Relaxed structures: Pd(001) on ZrSiO4(101) (zircon structure)

The metal film is strained to fit the substrate, and the learned potential PET-MAD placed it. DFT then relaxed the substrate's upper half and the film's two nearest planes, with the rest of the film rigid.

The strained film alone (32 Pd atoms), relaxed in r2SCAN+rVV10:
32
Lattice="5.5476 0 0 2.3219 10.616 0 0 0 26.4779" pbc="T T F"
Pd 1.515 6.656 14.725
Pd 4.284 6.669 14.736
Pd 0.319 1.36 15.014
Pd 3.092 1.354 15.01
Pd 2.944 4.158 15.002
Pd 5.715 4.155 15.006
Pd 2.775 9.171 15.001
Pd 5.547 9.175 15.003
Pd 1.762 0.011 16.951
Pd 4.539 0.014 16.953
Pd 1.648 2.687 16.955
Pd 4.42 2.688 16.952
Pd 1.525 5.34 17.021
Pd 4.297 5.339 17.026
Pd 4.186 7.978 17.017
Pd 6.961 7.978 17.017
Pd 0.32 1.348 18.965
Pd 3.094 1.348 18.965
Pd 2.981 4.002 18.965
Pd 5.755 4.002 18.965
Pd 2.868 6.656 18.965
Pd 5.642 6.656 18.965
Pd 2.755 9.31 18.965
Pd 5.529 9.31 18.965
Pd 1.764 0.021 20.911
Pd 4.538 0.021 20.911
Pd 1.651 2.675 20.911
Pd 4.425 2.675 20.911
Pd 1.538 5.329 20.911
Pd 4.312 5.329 20.911
Pd 4.199 7.983 20.911
Pd 6.973 7.983 20.911

The substrate's slab alone (32 O, 8 Si and 8 Zr atoms), relaxed in r2SCAN+rVV10:
48
Lattice="5.5476 0 0 2.3219 10.616 0 0 0 26.4779" pbc="T T F"
O 4.968 -0.001 5.5
O 1.8 3.21 5.5
O 3.356 5.307 5.5
O 5.735 8.518 5.5
Zr 0.808 1.458 5.588
Zr 4.743 6.766 5.588
O 4.733 2.661 5.89
O 3.12 7.969 5.89
Si 2.102 4.612 6.243
Si 6.037 9.92 6.243
O 2.374 0.297 6.271
O 6.309 5.605 6.271
Si 4.793 2.615 7.475
Si 3.18 7.923 7.475
O 0.576 1.629 7.636
O 4.511 6.937 7.636
O 2.226 4.519 7.909
O 6.161 9.827 7.909
O 3.516 2.037 8.271
O 4.976 4.005 8.271
O 1.903 7.345 8.271
O 3.363 9.313 8.271
Zr 2.096 0.502 8.592
Zr 6.031 5.811 8.592
Zr 3.175 3.815 9.66
Zr 7.11 9.123 9.66
O 0.327 0.287 9.989
O 1.787 2.258 9.989
O 4.261 5.596 9.989
O 5.722 7.566 9.989
O 1.461 5.085 10.377
O 5.396 10.393 10.377
O 4.717 2.672 10.63
O 3.104 7.98 10.63
Si 0.501 1.685 10.777
Si 4.436 6.993 10.777
O 2.923 4.001 12.004
O 6.858 9.309 12.004
Si 1.589 4.991 12.053
Si 5.523 10.299 12.053
O 0.568 1.635 12.363
O 4.503 6.943 12.363
Zr 4.494 2.837 12.671
Zr 2.881 8.145 12.671
O 3.501 1.086 12.787
O 5.88 4.296 12.787
O 1.888 6.394 12.787
O 4.267 9.604 12.787

The strained film alone (32 Pd atoms), relaxed in r2SCAN+rVV10:
32
Lattice="5.5476 0 0 2.3219 10.616 0 0 0 26.4779" pbc="T T F"
Pd 0.313 1.354 15.018
Pd 3.087 1.354 15.018
Pd 2.974 4.008 15.018
Pd 5.748 4.008 15.018
Pd 2.861 6.662 15.018
Pd 5.635 6.662 15.018
Pd 2.748 9.316 15.018
Pd 5.522 9.316 15.018
Pd 1.757 0.028 16.986
Pd 4.531 0.028 16.986
Pd 1.644 2.682 16.986
Pd 4.418 2.682 16.986
Pd 1.532 5.336 16.986
Pd 4.305 5.336 16.986
Pd 4.192 7.99 16.986
Pd 6.966 7.99 16.986
Pd 0.315 1.356 18.96
Pd 3.089 1.356 18.96
Pd 2.976 4.01 18.96
Pd 5.75 4.01 18.96
Pd 2.863 6.664 18.96
Pd 5.637 6.664 18.96
Pd 2.75 9.318 18.96
Pd 5.524 9.318 18.96
Pd 1.759 0.029 20.906
Pd 4.532 0.029 20.906
Pd 1.646 2.683 20.906
Pd 4.419 2.683 20.906
Pd 1.533 5.337 20.906
Pd 4.306 5.337 20.906
Pd 4.193 7.991 20.906
Pd 6.967 7.991 20.906
